Relaxed crystal structures

CdI2 (R-3m), relaxed in r2SCAN+rVV10:
{"group": "R-3m", "cell": {"a": 4.246, "c": 103.444}, "sites": [["Cd", "3a", 0, 0, 0], ["Cd", "6c", 0, 0, 0.4], ["Cd", "6c", 0, 0, 0.4667], ["I", "6c", 0, 0, 0.0833], ["I", "6c", 0, 0, 0.15], ["I", "6c", 0, 0, 0.2166], ["I", "6c", 0, 0, 0.2833], ["I", "6c", 0, 0, 0.35]]}

CdI2 (P-3m1), relaxed in r2SCAN:
{"group": "P-3m1", "cell": {"a": 4.288, "c": 7.202}, "sites": [["Cd", "1a", 0, 0, 0], ["I", "2d", "1/3", "2/3", 0.2381]]}

CdIBr (Pmmn), relaxed in r2SCAN+rVV10:
{"group": "Pmmn", "origin": 2, "cell": {"a": 5.705, "b": 4.146, "c": 8.571}, "sites": [["Cd", "2b", 0.25, 0.75, 0.1507], ["Br", "2a", 0.25, 0.25, 0.9127], ["I", "2a", 0.25, 0.25, 0.373]]}

Cd3I5Br (Pmmn), relaxed in r2SCAN+rVV10:
{"group": "Pmmn", "origin": 2, "cell": {"a": 12.648, "b": 4.301, "c": 11.571}, "sites": [["Cd", "2a", 0.25, 0.25, 0.4011], ["Cd", "4f", 0.9284, 0.25, 0.8713], ["Br", "2a", 0.25, 0.25, 0.1395], ["I", "2a", 0.25, 0.25, 0.6363], ["I", "4f", 0.9176, 0.25, 0.6303], ["I", "4f", 0.9059, 0.25, 0.1157]]}

Cd3I4BrCl (Pmmn), relaxed in r2SCAN+rVV10:
{"group": "Pmmn", "origin": 2, "cell": {"a": 12.447, "b": 4.246, "c": 11.23}, "sites": [["Cd", "2a", 0.25, 0.25, 0.4275], ["Cd", "4f", 0.9246, 0.25, 0.8713], ["Br", "2a", 0.25, 0.25, 0.1338], ["Cl", "2a", 0.25, 0.25, 0.6415], ["I", "4f", 0.9149, 0.25, 0.6193], ["I", "4f", 0.9074, 0.25, 0.1259]]}

BaCd2I6 (P2/c), relaxed in r2SCAN+rVV10:
{"group": "P2/n", "cell": {"a": 8.426, "b": 10.823, "c": 8.318, "beta": 92.12}, "sites": [["Ba", "2e", 0.25, 0.9902, 0.25], ["Cd", "4g", 0.512, 0.3484, 0.2989], ["I", "4g", 0.4458, 0.1874, 0.5522], ["I", "4g", 0.9557, 0.1699, 0.443], ["I", "2e", 0.25, 0.5095, 0.25], ["I", "2f", 0.75, 0.5202, 0.25]]}

BaCd2I6 (Pmmn), relaxed in r2SCAN+rVV10:
{"group": "Pmmn", "origin": 2, "cell": {"a": 8.618, "b": 8.385, "c": 10.637}, "sites": [["Ba", "2a", 0.25, 0.25, 0.9911], ["Cd", "4f", 0.5082, 0.25, 0.3599], ["I", "8g", 0.4904, 0.5024, 0.1879], ["I", "2a", 0.25, 0.25, 0.5224], ["I", "2b", 0.25, 0.75, 0.4688]]}

BaCd2I2Br4 (I4/mmm), relaxed in r2SCAN+rVV10:
{"group": "I4/mmm", "cell": {"a": 5.3, "c": 21.363}, "sites": [["Ba", "2a", 0, 0, 0], ["Cd", "4e", 0, 0, 0.3467], ["Br", "8g", 0, 0.5, 0.0919], ["I", "4e", 0, 0, 0.2218]]}

Cd3I4Br2 (Pmmn), relaxed in r2SCAN+rVV10:
{"group": "Pmmn", "origin": 2, "cell": {"a": 17.273, "b": 4.169, "c": 8.45}, "sites": [["Cd", "2a", 0.25, 0.25, 0.4175], ["Cd", "4f", 0.9178, 0.25, 0.872], ["Br", "2b", 0.25, 0.75, 0.62], ["Br", "2b", 0.25, 0.75, 0.1649], ["I", "4f", 0.0804, 0.25, 0.3759], ["I", "4f", 0.0931, 0.25, 0.8825]]}

CaCd2I4Br2 (Pmmn), relaxed in r2SCAN+rVV10:
{"group": "Pmmn", "origin": 2, "cell": {"a": 17.554, "b": 4.216, "c": 8.548}, "sites": [["Ca", "2a", 0.25, 0.25, 0.4183], ["Cd", "4f", 0.9207, 0.25, 0.8716], ["Br", "2b", 0.25, 0.75, 0.6325], ["Br", "2b", 0.25, 0.75, 0.1698], ["I", "4f", 0.0736, 0.25, 0.3699], ["I", "4f", 0.0938, 0.25, 0.8894]]}

Cd3I4Cl2 (Pmmn), relaxed in r2SCAN+rVV10:
{"group": "Pmmn", "origin": 2, "cell": {"a": 16.406, "b": 4.158, "c": 8.613}, "sites": [["Cd", "2a", 0.25, 0.25, 0.4282], ["Cd", "4f", 0.9128, 0.25, 0.8751], ["Cl", "2b", 0.25, 0.75, 0.6035], ["Cl", "2b", 0.25, 0.75, 0.1838], ["I", "4f", 0.077, 0.25, 0.3699], ["I", "4f", 0.0999, 0.25, 0.8861]]}
